Relaxed point defects in Sc3IrO6 (R-3)

Each is one defect in a periodic cell, named by the atoms that it adds and removes. Nearby atoms may have rearranged, and its site needn't be the most stable one. Unless it was free, the lattice is the bulk crystal's, which may come from another functional.

Li in place of one Sc atom (Ir8LiO48Sc23, charge -2), loosely relaxed in r2SCAN:
80
Lattice="0 0 -10.3667 -8.8506 5.1099 -3.4556 8.8506 5.1099 -3.4556" pbc="T T T"
O 0.572 8.779 -15.926
Sc -1.387 8.531 -15.156
O 2.611 7.821 -14.522
O -5.214 4.218 -13.122
O 3.674 4.194 -13.125
O -1.046 8.738 -13.116
O 7.274 5.23 -12.586
O 0.587 3.686 -12.477
O -1.538 5.328 -12.47
Sc -3.635 5.614 -12.479
Sc 5.299 5.672 -12.496
O 0.945 6.325 -12.477
Sc 2.267 7.992 -12.496
Ir 4.428 2.559 -12.084
Ir 0.003 10.214 -12.067
Sc -1.354 3.401 -11.67
Sc -6.726 4.825 -11.7
Sc 2.188 4.784 -11.699
O 3.468 6.449 -11.726
O -5.384 6.458 -11.709
Sc -0.799 7.158 -11.698
O -2.904 7.452 -11.729
O 2.613 2.731 -11.073
O -3.398 4.029 -11.071
O 5.459 4.054 -11.056
O 0.796 8.533 -11.051
Ir 4.421 7.663 -10.374
O -1.036 3.743 -9.732
O -7.047 4.955 -9.659
O 1.802 4.973 -9.691
O -0.797 6.772 -9.681
O 0.96 1.205 -9.042
Sc 2.164 2.861 -9.029
Sc -2.972 4.227 -9.027
Sc 5.782 4.274 -9.04
O -3.838 6.227 -9.013
O 4.991 6.229 -9.009
O 2.902 7.862 -8.981
Sc 0.8 8.174 -9.025
Ir 0.007 5.135 -8.643
O -2.917 2.35 -8.278
O -5.005 3.986 -8.264
O 3.838 3.967 -8.286
O -0.958 9 -8.282
Li -0.805 1.98 -8.212
Sc -5.782 5.938 -8.236
Sc 3.039 5.922 -8.23
Sc -2.263 7.339 -8.239
O 0.858 3.587 -7.585
O 7.029 5.249 -7.595
O -1.791 5.3 -7.596
O 1.049 6.616 -7.59
Ir 4.422 2.556 -6.91
O -5.445 6.182 -6.21
O 3.375 6.161 -6.209
O -2.626 7.487 -6.208
O -0.752 1.624 -6.147
Sc 0.761 3.031 -5.665
O 2.895 2.754 -5.554
O -3.475 3.776 -5.571
Sc -2.17 5.437 -5.585
Sc 6.666 5.449 -5.575
Sc 1.365 6.822 -5.571
O 5.36 3.776 -5.546
Ir 4.413 7.669 -5.199
Sc -2.233 2.216 -4.821
O -0.944 3.899 -4.822
Sc -5.225 4.592 -4.782
Sc 3.603 4.586 -4.769
O -7.301 4.905 -4.831
O 1.52 4.887 -4.802
O -0.587 6.543 -4.812
O 5.165 6.034 -4.168
O 1.067 1.469 -4.138
O -3.66 6.013 -4.141
Ir -8.848 5.108 -3.467
Ir -0.007 5.11 -3.461
O -2.622 2.393 -2.77
Sc 1.372 1.72 -2.128
O -0.576 1.426 -1.371

Li in place of one Sc atom (Ir8LiO48Sc23), loosely relaxed in r2SCAN:
80
Lattice="0 0 -10.3667 -8.8506 5.1099 -3.4556 8.8506 5.1099 -3.4556" pbc="T T T"
O 0.575 8.784 -15.945
Sc -1.387 8.512 -15.146
O 2.622 7.834 -14.525
O -5.202 4.211 -13.115
O 3.677 4.19 -13.125
O -1.042 8.746 -13.108
O 7.288 5.23 -12.571
O 0.584 3.686 -12.494
O -1.537 5.332 -12.484
Sc -3.632 5.617 -12.482
Sc 5.289 5.66 -12.505
O 0.947 6.333 -12.491
Sc 2.269 7.991 -12.494
Ir 4.424 2.559 -12.086
Sc -1.364 3.406 -11.684
Sc -6.716 4.816 -11.689
Sc 2.185 4.786 -11.703
O 3.475 6.446 -11.71
O -5.389 6.456 -11.7
Sc -0.801 7.155 -11.692
O -2.899 7.448 -11.711
O 2.615 2.735 -11.073
O -3.401 4.021 -11.069
O 5.464 4.035 -11.062
O 0.776 8.553 -11.052
Ir 0.001 0.014 -10.359
O -1.03 3.824 -9.747
O -7.054 4.946 -9.652
O 1.798 4.973 -9.688
O -0.761 6.758 -9.655
O 0.948 1.212 -9.057
Sc 2.178 2.868 -9.039
Sc -2.988 4.229 -9.021
Sc 5.786 4.269 -9.04
O -3.836 6.231 -9.026
O 5 6.227 -9.036
O 2.905 7.876 -8.997
Sc 0.821 8.188 -9.032
Ir -8.848 5.108 -8.615
Ir 0.01 5.128 -8.645
O -2.907 2.338 -8.277
O 3.839 3.972 -8.267
O -5.005 3.991 -8.245
Sc -5.783 5.944 -8.235
Sc 3.056 5.929 -8.237
Sc -2.265 7.341 -8.229
O -0.946 9.007 -8.238
Li -0.889 1.821 -8.144
O 0.85 3.633 -7.598
O -1.783 5.303 -7.601
O 7.04 5.258 -7.599
O 1.045 6.587 -7.61
Ir -4.42 2.555 -6.923
Ir 4.421 2.555 -6.91
O -5.46 6.195 -6.204
O 3.38 6.182 -6.214
O -2.634 7.485 -6.205
O -0.734 1.616 -6.144
Sc 0.768 3.039 -5.662
O 2.891 2.761 -5.567
O -3.48 3.781 -5.584
O 5.368 3.78 -5.567
Sc -2.167 5.435 -5.586
Sc 6.67 5.452 -5.58
Sc 1.373 6.828 -5.575
Sc -2.235 2.218 -4.819
O -0.943 3.895 -4.811
Sc -5.224 4.603 -4.772
Sc 3.606 4.59 -4.773
O -7.315 4.913 -4.799
O 1.522 4.894 -4.802
O -0.579 6.544 -4.807
O 5.165 6.032 -4.174
O 1.06 1.462 -4.146
O -3.664 6.023 -4.146
Ir -0.004 5.112 -3.465
O -2.631 2.385 -2.769
Sc 1.37 1.732 -2.134
Ir -4.433 2.559 -1.74
O -0.578 1.438 -1.337

Li in place of one Sc atom (Ir8LiO48Sc23, charge -1, atomic moments summing to 1 μB), loosely relaxed in r2SCAN:
80
Lattice="0 0 -10.3667 -8.8506 5.1099 -3.4556 8.8506 5.1099 -3.4556" pbc="T T T"
O 0.577 8.785 -15.933
Sc -1.388 8.517 -15.147
O 2.617 7.827 -14.523
O -5.207 4.218 -13.118
O 3.673 4.194 -13.131
O -1.041 8.734 -13.113
O 7.285 5.233 -12.574
O 0.585 3.688 -12.482
O -1.537 5.333 -12.476
Sc -3.633 5.618 -12.478
Sc 5.284 5.662 -12.502
O 0.946 6.329 -12.477
Sc 2.265 7.993 -12.493
Ir 4.425 2.559 -12.085
Ir 0.005 10.215 -12.067
Sc -1.361 3.407 -11.686
Sc -6.714 4.818 -11.686
Sc 2.189 4.786 -11.707
O 3.471 6.448 -11.724
O -5.388 6.458 -11.707
Sc -0.797 7.158 -11.694
O -2.895 7.45 -11.713
O 2.611 2.733 -11.072
O -3.398 4.024 -11.066
O 5.466 4.048 -11.06
O 0.782 8.541 -11.043
Ir 0.001 0.013 -10.361
O -1.031 3.82 -9.743
O -7.049 4.95 -9.654
O 1.795 4.974 -9.689
O -0.761 6.75 -9.652
O 0.951 1.211 -9.046
Sc 2.18 2.862 -9.039
Sc -2.997 4.228 -9.019
Sc 5.789 4.27 -9.041
O -3.835 6.232 -9.011
O 5.003 6.226 -9.021
O 2.903 7.873 -8.986
Sc 0.822 8.195 -9.029
Ir 0.008 5.122 -8.642
O -2.909 2.341 -8.284
O -5.01 3.989 -8.258
O 3.84 3.969 -8.285
O -0.948 9.009 -8.253
Sc -5.784 5.944 -8.234
Sc 3.064 5.926 -8.241
Sc -2.267 7.345 -8.228
Li -0.892 1.82 -8.146
O 0.855 3.635 -7.599
O -1.783 5.3 -7.6
O 7.038 5.254 -7.598
O 1.041 6.585 -7.613
Ir -4.423 2.554 -6.92
Ir 4.422 2.557 -6.909
O -0.74 1.624 -6.154
O -5.46 6.185 -6.206
O 3.376 6.174 -6.22
O -2.629 7.487 -6.208
Sc 0.763 3.034 -5.657
O 2.888 2.759 -5.564
O -3.474 3.78 -5.573
O 5.368 3.779 -5.555
Sc -2.17 5.436 -5.581
Sc 6.667 5.455 -5.584
Sc 1.371 6.828 -5.574
Sc -2.23 2.217 -4.824
O -0.942 3.9 -4.822
Sc -5.218 4.602 -4.776
Sc 3.606 4.589 -4.776
O -7.311 4.914 -4.801
O 1.522 4.894 -4.811
O -0.58 6.544 -4.82
O 5.166 6.031 -4.173
O 1.061 1.474 -4.142
O -3.659 6.018 -4.14
Ir -0.004 5.115 -3.465
O -2.624 2.392 -2.773
Sc 1.37 1.73 -2.134
Ir -4.435 2.56 -1.744
O -0.582 1.438 -1.35
